Relaxed structures from a DFT study of interstitial H near the interface of Si3N4 on Si(001)

They can include metastable forms and reference structures, such as a clean host or a free molecule. Learned potentials proposed many of the starting structures, and made any amorphous part.

A periodic cell (H37N144Si326, charge -1), relaxed in HSE06:
507
Lattice="11.5491 11.5491 0 -11.5491 11.5491 0 0.5542 0.4135 28.1478" pbc="T T T"
Si -4.993 8.938 0.023
Si 6.55 8.935 0.023
N -4.681 15.074 0.035
N -0.137 5.003 0.116
N -5.003 10.626 0.118
N 6.546 10.622 0.121
N 6.861 15.074 0.051
N -0.138 16.55 0.11
H 0.079 5.982 0.251
H 0.09 17.525 0.254
N -7.506 15.495 0.464
N 4.039 15.489 0.474
N -7.396 11.771 0.571
N 4.151 11.762 0.572
Si -1.841 11.996 0.796
Si 9.704 11.999 0.802
Si -1.624 4.542 0.986
Si -1.832 8.468 0.955
Si -1.627 16.093 0.979
Si -1.837 20.018 0.96
Si 2.489 3.463 1.143
Si 2.484 15.006 1.145
Si -9.003 11.519 1.235
Si 2.543 11.513 1.234
Si -5.906 15.348 1.211
Si 5.637 15.347 1.225
Si 2.82 7.719 1.352
Si -5.909 11.406 1.406
Si 5.639 11.402 1.408
Si 2.821 19.269 1.351
Si -6.333 7.831 1.554
Si 5.213 7.828 1.556
Si -1.586 2.36 2.223
Si -1.586 13.908 2.216
Si 2.128 5.656 2.351
Si -1.775 6.386 2.371
Si 2.127 17.205 2.351
Si -1.776 17.933 2.37
Si -5.661 5.806 2.515
Si -1.914 10.198 2.48
Si 9.632 10.2 2.483
Si -5.66 17.352 2.511
Si -9.381 9.639 2.584
Si 2.166 9.637 2.586
Si -5.56 13.461 2.572
Si 5.987 13.457 2.579
Si 2.268 13.349 2.705
Si -9.278 13.355 2.704
Si -5.831 9.677 2.932
Si 5.718 9.674 2.933
Si 0.186 6.054 3.702
Si -3.516 13.707 3.723
Si 8.032 13.706 3.727
Si 0.185 17.603 3.701
Si 0.204 2.148 3.789
Si -3.67 6.051 3.773
Si 0.1 9.882 3.77
Si 0.202 13.696 3.787
Si -3.67 17.598 3.772
Si 0.101 21.432 3.769
Si 3.97 5.769 3.889
Si 3.969 17.32 3.89
Si -3.721 9.848 3.953
Si 7.826 9.848 3.956
Si -7.401 13.477 4.057
Si 4.144 13.475 4.06
Si -7.704 9.736 4.225
Si 3.844 9.735 4.226
Si -3.618 4.078 5.118
Si 0.184 4.109 5.112
Si 0.171 7.925 5.143
Si -3.619 15.626 5.116
Si 0.183 15.657 5.111
Si 0.17 19.475 5.142
Si 0.168 0.225 5.196
Si -3.693 7.887 5.243
Si 7.856 7.886 5.242
Si -3.653 11.818 5.227
Si 0.166 11.773 5.195
Si 7.896 11.818 5.23
Si 3.953 7.699 5.318
Si -7.5 15.475 5.303
Si 4.049 15.475 5.303
Si 3.953 19.249 5.319
Si -7.541 11.672 5.498
Si 4.008 11.67 5.501
Si -1.718 4.059 6.518
Si -1.72 15.607 6.517
Si 2.066 4.033 6.565
Si -5.616 7.84 6.6
Si 2.026 7.849 6.614
Si 5.933 7.84 6.6
Si -1.736 7.86 6.555
Si -1.738 11.729 6.602
Si 9.813 11.73 6.603
Si -5.527 15.581 6.561
Si 2.065 15.582 6.563
Si 6.023 15.582 6.561
Si -1.736 19.409 6.553
Si 2.025 19.399 6.613
Si -5.533 11.736 6.688
Si 6.016 11.737 6.69
Si -9.533 11.754 6.691
Si 2.014 11.753 6.691
Si -1.732 2.153 7.919
Si -1.732 5.951 7.938
Si -1.735 13.7 7.918
Si -1.734 17.498 7.936
Si 2.043 2.156 7.99
Si -5.576 5.934 7.96
Si 2.058 5.935 7.962
Si 5.97 5.933 7.959
Si -9.477 9.77 7.976
Si -5.573 9.757 7.977
Si -1.739 9.77 7.954
Si 2.071 9.769 7.977
Si 5.975 9.757 7.976
Si 9.811 9.769 7.952
Si -5.57 13.699 7.982
Si 2.043 13.706 7.988
Si 5.983 13.701 7.982
Si 2.059 17.485 7.959
Si 0.166 5.937 9.34
Si -3.656 5.954 9.313
Si 4.012 5.96 9.287
Si -3.66 9.741 9.343
Si 7.889 9.742 9.339
Si -7.526 9.777 9.308
Si 4.023 9.777 9.307
Si -7.537 13.707 9.299
Si -3.638 13.703 9.316
Si 0.141 13.701 9.349
Si 4.015 13.711 9.294
Si 7.916 13.707 9.318
Si -3.659 17.499 9.311
Si 0.166 17.485 9.335
Si 4.014 17.511 9.286
Si 0.142 2.155 9.352
Si 0.171 9.747 9.355
Si 0.172 21.298 9.352
Si -7.525 11.736 10.599
Si -3.654 11.737 10.602
Si 0.173 11.728 10.628
Si 4.025 11.741 10.591
Si 7.9 11.738 10.599
Si 11.723 11.728 10.628
Si -3.658 4.075 10.718
Si 0.172 4.066 10.747
Si 4.001 4.076 10.684
Si -3.67 7.822 10.744
Si 4.018 7.85 10.701
Si 7.876 7.821 10.738
Si -3.665 15.618 10.714
Si 0.172 15.614 10.739
Si 4.007 15.626 10.682
Si 0.183 19.369 10.746
Si 4.023 19.398 10.701
Si 0.182 7.821 10.752
Si -5.592 11.771 11.927
Si 5.96 11.779 11.916
Si -1.748 11.677 11.964
Si 9.804 11.679 11.966
Si -9.439 11.758 11.959
Si 2.114 11.76 11.953
Si -5.63 15.637 12.042
Si 5.926 15.647 12.043
Si -1.743 4.086 12.1
Si 2.115 4.089 12.103
Si -5.623 7.833 12.104
Si -1.747 7.791 12.116
Si 2.124 7.837 12.125
Si 5.924 7.832 12.098
Si -1.747 15.626 12.086
Si 2.116 15.633 12.093
Si -1.749 19.337 12.104
Si 2.125 19.382 12.12
Si -5.554 9.87 13.287
Si 2.084 9.866 13.327
Si 5.989 9.877 13.268
Si -1.735 13.615 13.262
Si 9.815 13.617 13.265
Si -5.661 13.678 13.312
Si 2.152 13.658 13.35
Si 5.896 13.685 13.304
Si 2.085 21.407 13.33
Si 2.152 2.109 13.355
Si -1.746 9.769 13.356
Si 9.802 9.763 13.35
Si -1.733 5.93 13.611
Si 2.14 5.941 13.612
Si 5.888 5.914 13.56
Si -1.742 17.471 13.588
Si 2.148 17.483 13.6
Si 5.899 17.47 13.568
Si -3.687 13.577 14.523
Si 7.863 13.58 14.526
Si 0.184 2.035 14.594
Si -7.491 10.02 14.572
Si 4.062 10.022 14.561
Si 0.184 13.577 14.591
Si -3.67 9.734 14.695
Si 7.871 9.743 14.675
Si 0.169 9.785 14.705
Si 0.166 21.33 14.707
Si -7.516 13.742 14.792
Si 4.039 13.754 14.776
Si -3.723 5.863 14.939
Si -3.729 17.396 14.918
Si 0.224 5.958 15.016
Si 0.217 17.476 14.979
Si 4.034 5.93 15.113
Si 4.036 17.477 15.111
Si -3.688 11.731 15.916
Si 7.856 11.729 15.915
Si -7.414 8.22 15.976
Si 4.151 8.224 15.966
Si 0.094 11.731 16.015
Si 11.649 11.728 16.01
Si 0.181 3.8 16.101
Si 7.79 7.869 16.143
Si -7.528 11.827 16.126
Si 4.026 11.841 16.102
Si -3.676 15.291 16.077
Si 0.172 15.345 16.091
Si 7.874 15.295 16.082
Si -3.72 7.876 16.187
Si 0.301 19.53 16.237
Si 0.308 8.028 16.274
Si -7.548 15.355 16.574
Si 4.005 15.362 16.566
H 9.63 9.804 17.119
H -1.942 9.812 17.153
Si -1.742 3.155 17.285
Si -1.862 12.22 17.289
Si 9.694 12.232 17.272
Si -1.746 14.692 17.28
Si -1.79 19.863 17.298
Si -1.767 8.337 17.396
Si 2.412 8.705 17.394
Si -5.506 11.71 17.382
Si 6.033 11.705 17.375
Si -9.555 11.776 17.392
Si 2.009 11.81 17.373
Si 2.366 20.224 17.391
Si -5.618 8.532 17.461
Si 5.929 8.527 17.462
Si -5.374 14.77 17.643
Si 6.177 14.763 17.648
Si 1.818 3.284 17.732
Si 1.818 14.87 17.721
N -5.443 10.141 18.162
N 6.101 10.136 18.155
N -9.434 10.238 18.249
N 2.184 10.288 18.227
H 0.448 6.861 18.315
N 1.626 1.619 18.471
N 2.822 7.484 18.544
N -5.268 13.109 18.452
N 6.279 13.098 18.451
N 1.644 13.21 18.455
N 2.778 18.975 18.54
N -5.903 7.393 18.741
H 6.403 6.676 18.808
N 5.685 7.389 18.75
N -1.736 3.982 18.877
N 1.357 4.466 18.946
H -5.115 6.789 18.945
H -4.707 10.101 18.875
H 6.832 10.105 18.873
N -1.735 15.544 18.867
N -4.888 15.887 18.938
N 1.344 16.081 18.933
H 0.046 18.74 18.877
N 6.661 15.867 18.952
N 4.034 5.116 19.413
Si 4.185 6.859 19.393
N -0.341 9.926 19.356
Si -1.585 11.108 19.395
Si 9.94 11.141 19.382
N 4.026 16.644 19.435
Si 4.183 18.378 19.406
N -0.405 21.427 19.426
Si 1.269 7.344 19.452
Si 1.365 18.877 19.528
Si -1.713 20.254 19.61
Si -3.312 4.046 19.68
Si -1.515 8.594 19.739
Si 1.299 10.178 19.744
Si -3.314 15.615 19.665
Si -0.207 4.239 19.766
Si -0.21 15.794 19.751
Si 1.254 21.694 19.782
Si 0.783 1.358 20.04
H -0.352 7.58 20.006
Si 0.796 12.92 20.021
N 8.767 10.064 20.111
Si 2.481 4.921 20.228
N -2.668 10.028 20.187
N -0.855 12.423 20.171
N 10.676 12.401 20.211
Si 6.42 13.236 20.212
Si -5.133 13.256 20.212
Si 5.38 15.847 20.189
Si -6.174 15.87 20.18
Si 2.477 16.441 20.26
H -1.483 13.192 20.365
H 10.056 13.178 20.406
N 1.685 8.758 20.478
N 1.643 20.276 20.539
N 7.837 14.144 20.613
N -3.72 14.177 20.61
N 0.521 14.477 20.647
N 0.493 2.905 20.662
N 1.716 6.345 20.743
N -6.44 14.274 20.697
N 5.114 14.253 20.704
N -9.95 11.531 20.798
N 1.629 11.56 20.78
N 1.747 17.879 20.812
H -7.551 10.247 20.887
H 3.98 10.166 20.912
H 6.151 8.688 21.016
N -2.237 19.308 20.986
N -3.159 5.011 21.104
N -2.375 7.721 21.061
H -5.441 8.672 21.068
N -3.147 16.597 21.081
N 4.139 7.17 21.172
N 4.157 18.715 21.183
N -0.612 5.048 21.276
N -0.593 16.607 21.265
Si 2.546 7.715 21.466
N -5.559 12.137 21.504
N 6.002 12.117 21.509
Si 2.58 19.267 21.524
H -5.009 5.768 21.618
Si -3.206 9.195 21.597
Si 8.364 9.216 21.592
H -5.034 17.357 21.6
Si -1.98 6.138 21.71
N 6.638 9.234 21.723
N -4.935 9.266 21.718
N 5.782 16.65 21.665
N -5.769 16.666 21.659
Si -1.944 17.695 21.681
N 3.081 4.401 21.793
N 3.097 15.926 21.811
N -7.558 10.417 21.892
N 4.001 10.406 21.902
Si -0.309 3.474 22.042
Si -0.292 15.026 22.032
Si -3.235 15.136 21.985
Si 8.31 15.103 22
Si 4.275 5.718 22.194
Si -8.894 11.49 22.222
Si 2.661 11.486 22.211
Si 4.897 13.344 22.159
Si -6.664 13.362 22.15
Si 4.288 17.249 22.208
Si -5.846 10.599 22.285
Si 5.71 10.579 22.287
N -8.379 13.142 22.349
N -1.76 2.738 22.388
N 3.186 13.131 22.367
N -1.756 14.313 22.37
H 0.021 8.738 22.465
H 0.049 20.282 22.471
Si 2.501 3.128 22.813
H -0.541 11.564 22.802
H 11.017 11.577 22.81
Si 2.513 14.657 22.83
N -0.263 7.948 23.031
N -0.237 19.502 23.048
N 2.388 8.081 23.064
N 2.412 19.632 23.11
N 0.822 3.051 23.214
N 8.976 9.535 23.226
N 0.829 14.594 23.21
N -2.605 9.523 23.255
N -2.264 17.964 23.414
N -2.251 6.381 23.456
N 8.006 15.331 23.715
N -3.539 15.35 23.697
Si -1.748 8.068 23.822
N 2.084 10.849 23.78
N -9.455 10.852 23.797
N -0.671 11.522 23.811
N 10.889 11.524 23.818
N -6.111 13.585 23.814
N 5.447 13.574 23.821
Si -1.728 19.628 23.821
N 4.216 5.951 23.907
Si 1.097 7.428 23.903
N -3.325 12.489 23.867
N 8.227 12.481 23.876
Si 9.119 13.946 23.915
Si -2.432 13.952 23.893
N 4.224 17.489 23.917
Si 1.112 18.978 23.935
N -5.499 10.831 24.002
N 6.06 10.814 24.001
N 1.361 5.791 24.096
N 1.371 17.339 24.107
H 4.413 7.923 24.233
Si -2.331 11.061 24.178
Si 9.231 11.07 24.184
Si 2.654 9.253 24.262
H 4.423 19.477 24.252
Si 2.665 20.811 24.302
N 3.079 3.53 24.361
Si -4.962 12.434 24.444
Si 6.591 12.419 24.448
N 3.083 15.069 24.376
Si -3.152 5.297 24.495
H 0.6 5.279 24.526
H 0.611 16.823 24.537
Si -3.155 16.866 24.472
Si 2.828 5.204 24.739
N -7.255 8.834 24.692
N 4.283 8.83 24.67
Si 2.836 16.743 24.75
Si 0.45 2.753 24.837
Si 0.793 11.539 24.759
Si 0.448 14.295 24.833
Si 0.8 23.098 24.771
N -4.504 6.27 24.902
N -4.507 17.831 24.888
Si 5.486 5.638 25.008
Si 5.492 17.177 25.023
N -1.255 2.509 25.078
N -1.259 14.068 25.059
Si -7.09 14.342 25.06
Si 4.466 14.33 25.069
N 1.396 8.445 25.286
Si -5.991 9.774 25.28
Si 5.546 9.762 25.274
N 1.403 19.998 25.316
N 1.3 1.489 25.534
N -1.45 8.393 25.55
N 1.295 13.03 25.529
N -1.45 19.947 25.546
N -6.323 15.687 25.783
N 5.227 15.677 25.795
N 0.402 4.087 25.907
N -2.746 10.83 25.86
N 8.807 10.824 25.86
N 0.404 15.63 25.903
N -2.439 4.857 26.033
N -2.43 16.432 26.008
N 0.343 10.715 26.136
N 0.341 22.272 26.144
Si 0.112 9.038 26.235
N 6.574 12.541 26.192
N -4.972 12.555 26.19
Si -1.237 15.27 26.244
Si 0.11 20.597 26.249
Si -1.233 3.709 26.265
N -4.566 8.827 26.283
N 6.981 8.826 26.28
Si -2.727 9.217 26.348
N -7.622 13.275 26.311
N 3.926 13.261 26.312
Si -4.778 7.059 26.447
Si 6.769 7.06 26.439
Si 8.817 9.213 26.351
N 2.813 5.334 26.485
N -6.79 10.573 26.527
N 4.756 10.558 26.527
N 2.816 16.878 26.493
N 5.19 6.514 26.559
N 5.193 18.056 26.57
Si -9.237 13.264 26.94
Si 2.308 13.254 26.935
H -7.51 10.035 26.985
H 4.012 10.032 26.961
Si -3.551 11.928 27.032
Si 7.998 11.923 27.035
Si -6.508 12.179 26.998
Si 5.038 12.163 27
Si 4.439 5.059 27.063
Si 4.441 16.602 27.074
Si 1.423 4.568 27.162
Si 1.423 16.109 27.162
H -1.298 14.791 27.627
H -1.265 3.235 27.651
Si -2.968 5.072 27.692
N -3.76 6.574 27.7
Si -2.964 16.625 27.675
N -3.765 18.122 27.691
Si 0.444 11.068 27.813
Si 0.444 22.627 27.822
N 2.071 3.179 27.94
N -2.524 12.864 27.91
N 9.024 12.862 27.909
N 2.07 14.719 27.939
N 0.05 9.249 28.009
N -9.518 11.885 27.999
N 2.031 11.877 27.996
N 0.044 20.805 28.017
H -3.163 7.307 28.07
H 2.993 8.317 28.07
N -2.711 8.991 28.059
N 8.835 8.986 28.059
H -3.789 14.521 28.13
H 7.749 14.52 28.138
H -3.172 18.855 28.067
H 2.993 19.867 28.071
